Relaxed surfaces of SmNi2P2 (I4/mmm)

Miller indices refer to the conventional cell with roughly a = 3.9 Å, c = 9.4 Å. A slab's termination, or an adsorbate's site, needn't be the most stable one. Unless it was free, the lattice is the bulk crystal's, which may come from another functional.

A (103) slab (6 Ni, 6 P and 3 Sm atoms), relaxed in RPBE:
15
Lattice="3.9567 0 0 -1.9783 7.6197 0 0 0 21.6635" pbc="T T F"
Ni 1.98 1.37 8.051
P 0.001 6.705 8.056
P 0.001 2.294 8.383
Sm 1.979 4.552 8.371
Ni 1.98 7.567 8.847
Ni 0 6.051 10.276
P 0 3.742 10.545
Sm 1.978 1.456 10.832
P 1.978 6.789 11.119
Ni 1.979 4.481 11.388
Ni -0.001 2.964 12.816
P -0.001 0.618 13.28
Sm 0 5.98 13.293
Ni 1.977 1.542 13.612
P 1.977 3.826 13.608

A (103) slab with H added as an adsorbate (1 H, 12 Ni, 12 P and 6 Sm atoms), relaxed in RPBE with the first 16 atoms held:
31
Lattice="1.9783 7.6197 0 -7.9134 0 0 0 0 21.6635" pbc="T T F"
Ni -5.934 1.37 6.801
Ni -1.977 1.37 6.801
P -3.955 6.705 6.806
P 0.001 6.705 6.806
P -3.956 2.294 7.133
P 0.001 2.294 7.133
Sm -5.935 4.552 7.121
Sm -1.978 4.552 7.121
Ni -5.934 7.567 7.597
Ni -1.977 7.567 7.597
Ni -3.957 6.051 9.026
Ni 0 6.051 9.026
P -3.957 3.742 9.295
P 0 3.742 9.295
Sm -5.935 1.456 9.582
Sm -1.978 1.456 9.582
P -5.931 6.81 9.829
P -1.982 6.788 9.876
Ni -5.899 4.51 10.125
Ni -2.009 4.506 10.118
Ni -3.968 2.941 11.5
P -3.97 0.583 11.905
Sm 0.039 5.968 12.017
Sm -4.01 5.966 12.053
P -5.962 3.786 12.325
P -1.974 3.819 12.328
Ni -0.017 2.851 12.438
Ni -5.89 1.473 12.475
Ni -2.057 1.486 12.478
P -0.019 0.636 13.024
H -0.022 0.638 14.473

A (103) slab with H added as an adsorbate (1 H, 12 Ni, 12 P and 6 Sm atoms), relaxed in RPBE with the first 16 atoms held:
31
Lattice="1.9783 7.6197 0 -7.9134 0 0 0 0 21.6635" pbc="T T F"
Ni -5.934 1.37 6.801
Ni -1.977 1.37 6.801
P -3.955 6.705 6.806
P 0.001 6.705 6.806
P -3.956 2.294 7.133
P 0.001 2.294 7.133
Sm -5.935 4.552 7.121
Sm -1.978 4.552 7.121
Ni -5.934 7.567 7.597
Ni -1.977 7.567 7.597
Ni -3.957 6.051 9.026
Ni 0 6.051 9.026
P -3.957 3.742 9.295
P 0 3.742 9.295
Sm -5.935 1.456 9.582
Sm -1.978 1.456 9.582
P -5.934 6.79 9.863
P -1.979 6.802 9.864
Ni -1.978 4.5 10.126
Ni -5.935 4.476 10.152
Ni 0.018 2.92 11.537
Ni -3.975 2.927 11.556
P -3.934 0.619 11.861
P -0.024 0.614 11.869
Sm 0.002 5.938 12.033
Sm -3.956 5.988 12.092
Ni -1.979 1.525 12.339
P -1.981 3.801 12.333
P -5.936 3.75 12.368
Ni -5.935 1.395 12.571
H -5.938 0.234 13.628

A (103) slab with H added as an adsorbate (1 H, 12 Ni, 12 P and 6 Sm atoms), relaxed in RPBE with the first 16 atoms held:
31
Lattice="1.9783 7.6197 0 -7.9134 0 0 0 0 21.6635" pbc="T T F"
Ni -5.934 1.37 6.801
Ni -1.977 1.37 6.801
P -3.955 6.705 6.806
P 0.001 6.705 6.806
P -3.956 2.294 7.133
P 0.001 2.294 7.133
Sm -5.935 4.552 7.121
Sm -1.978 4.552 7.121
Ni -5.934 7.567 7.597
Ni -1.977 7.567 7.597
Ni -3.957 6.051 9.026
Ni 0 6.051 9.026
P -3.957 3.742 9.295
P 0 3.742 9.295
Sm -5.935 1.456 9.582
Sm -1.978 1.456 9.582
P -1.973 6.818 9.814
P -5.934 6.794 9.861
Ni -1.955 4.5 10.117
Ni -5.968 4.508 10.165
Ni 0.026 2.906 11.496
P 0.013 0.536 11.912
Sm -3.875 5.929 11.997
Sm -0.059 5.957 12.025
P -5.891 3.691 12.29
P -1.963 3.751 12.33
Ni -5.962 1.399 12.446
Ni -1.914 1.431 12.421
P -3.932 0.541 12.536
Ni -3.928 2.793 12.48
H -6.193 4.678 13.382

A (103) slab with CH3 added as an adsorbate (1 C, 3 H, 12 Ni, 12 P and 6 Sm atoms), relaxed in RPBE with the first 16 atoms held:
34
Lattice="1.9783 7.6197 0 -7.9134 0 0 0 0 21.6635" pbc="T T F"
Ni -5.934 1.37 6.801
Ni -1.977 1.37 6.801
P -3.955 6.705 6.806
P 0.001 6.705 6.806
P -3.956 2.294 7.133
P 0.001 2.294 7.133
Sm -5.935 4.552 7.121
Sm -1.978 4.552 7.121
Ni -5.934 7.567 7.597
Ni -1.977 7.567 7.597
Ni -3.957 6.051 9.026
Ni 0 6.051 9.026
P -3.957 3.742 9.295
P 0 3.742 9.295
Sm -5.935 1.456 9.582
Sm -1.978 1.456 9.582
P -5.931 6.814 9.843
P -1.981 6.789 9.871
Ni -5.898 4.507 10.128
Ni -2.01 4.505 10.122
Ni -3.969 2.943 11.494
P -3.97 0.581 11.915
Sm -4.016 5.972 12.043
Sm 0.045 5.972 12.01
P -5.965 3.781 12.329
P -1.972 3.816 12.332
Ni -5.898 1.47 12.475
Ni -2.051 1.486 12.477
Ni -0.017 2.847 12.452
P -0.021 0.654 13.117
C -0.022 0.603 15.022
H -7.064 0.041 15.389
H -0.934 0.111 15.389
H 0.018 1.619 15.436

A (103) slab with CH3 added as an adsorbate (1 C, 3 H, 12 Ni, 12 P and 6 Sm atoms), relaxed in RPBE with the first 16 atoms held:
34
Lattice="1.9783 7.6197 0 -7.9134 0 0 0 0 21.6635" pbc="T T F"
Ni -5.934 1.37 6.801
Ni -1.977 1.37 6.801
P -3.955 6.705 6.806
P 0.001 6.705 6.806
P -3.956 2.294 7.133
P 0.001 2.294 7.133
Sm -5.935 4.552 7.121
Sm -1.978 4.552 7.121
Ni -5.934 7.567 7.597
Ni -1.977 7.567 7.597
Ni -3.957 6.051 9.026
Ni 0 6.051 9.026
P -3.957 3.742 9.295
P 0 3.742 9.295
Sm -5.935 1.456 9.582
Sm -1.978 1.456 9.582
P -1.973 6.813 9.815
P -5.932 6.793 9.853
Ni -1.962 4.494 10.1
Ni -5.978 4.516 10.204
Ni 0.044 2.904 11.498
P 0.021 0.536 11.926
Sm -3.858 5.947 11.969
Sm -0.069 5.978 11.993
Ni -3.913 2.815 12.187
P -1.934 3.777 12.336
P -3.916 0.56 12.402
Ni -5.943 1.407 12.398
Ni -1.897 1.453 12.41
P -5.905 3.692 12.372
C -6.198 4.523 14.092
H 0.656 4.779 14.296
H -5.576 5.412 14.302
H -5.936 3.759 14.835

A (103) slab (12 Ni, 12 P and 6 Sm atoms), relaxed in RPBE with the first 16 atoms held:
30
Lattice="1.9783 7.6197 0 -7.9134 0 0 0 0 21.6635" pbc="T T F"
Ni -5.934 1.37 6.801
Ni -1.977 1.37 6.801
P -3.955 6.705 6.806
P 0.001 6.705 6.806
P -3.956 2.294 7.133
P 0.001 2.294 7.133
Sm -5.935 4.552 7.121
Sm -1.978 4.552 7.121
Ni -5.934 7.567 7.597
Ni -1.977 7.567 7.597
Ni -3.957 6.051 9.026
Ni 0 6.051 9.026
P -3.957 3.742 9.295
P 0 3.742 9.295
Sm -5.935 1.456 9.582
Sm -1.978 1.456 9.582
P -5.935 6.789 9.868
P -1.978 6.789 9.868
Ni -5.935 4.481 10.138
Ni -1.978 4.479 10.139
Ni -3.957 2.967 11.566
Ni 0 2.967 11.565
P -3.957 0.618 12.035
P 0 0.618 12.036
Sm -3.956 5.985 12.042
Sm 0 5.983 12.043
Ni -5.934 1.544 12.365
Ni -1.979 1.544 12.364
P -5.935 3.825 12.354
P -1.979 3.825 12.356

A (103) slab (12 Ni, 12 P and 6 Sm atoms), relaxed in r2SCAN:
30
Lattice="3.9112 0 0 -1.9556 7.5153 0 0 0 28.904" pbc="T T F"
Ni 1.953 1.334 8.085
P -0.002 6.603 8.057
Sm 1.954 4.474 8.334
P -0.002 2.232 8.432
Ni 1.953 7.442 8.81
Ni 0.001 5.89 10.236
P 0 3.659 10.457
Sm 1.955 1.376 10.786
P 1.956 6.651 11.024
Ni 1.956 4.37 11.358
Ni 0.001 2.874 12.595
P 0 0.618 12.945
Sm 0 5.868 13.239
P 1.956 3.589 13.506
Ni 1.956 1.334 13.822
Ni 1.955 7.354 15.082
P 1.955 5.099 15.398
Sm 0 2.82 15.665
P 1.955 0.554 15.959
Ni -0.001 5.814 16.309
Ni 1.955 4.317 17.546
P 1.955 2.037 17.88
Sm 1.956 7.312 18.118
P 0 5.029 18.447
Ni -0.001 2.797 18.668
Ni 1.958 1.246 20.094
P 0.002 6.456 20.472
Sm 1.957 4.213 20.57
P 0.002 2.085 20.847
Ni 1.958 7.354 20.819

A (001) slab (12 Ni, 12 P and 6 Sm atoms), relaxed in r2SCAN:
30
Lattice="3.9112 0 0 0 7.8225 0 0 0 29.5503" pbc="T T F"
Sm 0 0.002 7.957
P 1.956 1.912 8.877
P 1.956 5.921 8.876
Ni 0 1.986 10.05
Ni 1.956 3.916 9.992
Ni 0 5.846 10.054
Ni 1.956 0.004 10.185
P 0 0.003 11.234
P 0 3.917 11.182
Sm 1.956 1.975 12.402
Sm 1.956 5.854 12.419
P 0 0 13.636
P 0 3.91 13.605
Ni 1.956 0.014 14.751
Ni 0 1.966 14.765
Ni 1.956 3.901 14.785
Ni 0 5.853 14.799
P 1.956 1.957 15.945
P 1.956 5.867 15.914
Sm 0 0.013 17.131
Sm 0 3.892 17.148
P 1.956 5.864 18.316
P 1.956 1.95 18.369
Ni 0 5.863 19.365
Ni 1.956 0.021 19.496
Ni 1.956 3.881 19.5
Ni 0 1.951 19.559
P 0 3.955 20.673
P 0 7.768 20.674
Sm 1.956 5.865 21.593

A (102) slab (14 Ni, 14 P and 7 Sm atoms), relaxed in r2SCAN:
35
Lattice="3.9112 0 0 0 12.2241 0 0 0 25.9532" pbc="T T F"
P 0 4.576 7.836
Sm 1.956 2.361 8.473
Ni 1.956 5.151 8.6
Ni 1.956 11.503 8.857
P 0 0.227 9.013
P 1.956 9.3 9.239
Sm 0 7.194 9.802
Ni 0 10.239 9.801
Ni 0 4.141 10.075
P 0 1.98 10.735
P 1.956 5.029 10.76
Ni 1.956 2.839 11.466
Ni 1.956 8.985 11.491
Sm 1.956 12.052 11.503
P 0 9.907 12.122
P 1.956 6.885 12.216
Ni 0 7.771 12.931
Ni 0 1.66 13.022
Sm 0 4.715 12.977
P 1.956 2.546 13.737
P 0 11.748 13.832
Ni 1.956 0.446 14.462
Ni 1.956 6.592 14.487
Sm 1.956 9.603 14.45
P 1.956 4.402 15.193
P 0 7.451 15.218
Ni 0 5.29 15.878
Sm 0 2.237 16.151
Ni 0 11.416 16.152
P 1.956 0.131 16.714
P 0 9.204 16.94
Ni 1.956 10.152 17.096
Ni 1.956 4.279 17.353
Sm 1.956 7.07 17.481
P 0 4.855 18.117

A (116) slab (16 Ni, 16 P and 8 Sm atoms), relaxed in r2SCAN:
40
Lattice="5.5313 0 0 0 9.5341 0 0 0 25.6426" pbc="T T F"
P 0 2.8 7.765
Sm 0 9.484 8.096
Ni 1.196 4.588 8.316
Ni 4.335 4.588 8.316
P 0 6.488 8.32
P 2.766 0.4 8.962
Ni 1.429 2.212 9.391
Ni 4.102 2.212 9.391
Sm 2.766 7.025 9.397
P 2.766 4.006 9.668
P 0 7.643 10.426
Sm 0 4.617 10.847
Ni 1.377 9.412 10.752
Ni 4.155 9.412 10.752
P 0 1.642 11.079
P 2.766 5.233 11.814
Sm 2.766 2.221 12.147
Ni 1.37 7.006 12.105
Ni 4.161 7.006 12.105
P 2.766 8.78 12.421
P 0 2.788 13.221
Ni 1.396 4.563 13.537
Ni 4.136 4.563 13.537
Sm 0 9.348 13.495
P 0 6.335 13.828
P 2.766 0.392 14.564
Sm 2.766 6.952 14.795
Ni 1.389 2.157 14.891
Ni 4.142 2.157 14.891
P 2.766 3.926 15.217
P 0 7.563 15.975
Sm 0 4.544 16.245
Ni 1.336 9.357 16.251
Ni 4.195 9.357 16.251
P 0 1.634 16.68
P 2.766 5.081 17.323
Ni 1.57 6.981 17.327
Ni 3.962 6.981 17.327
Sm 2.766 2.084 17.547
P 2.766 8.769 17.878
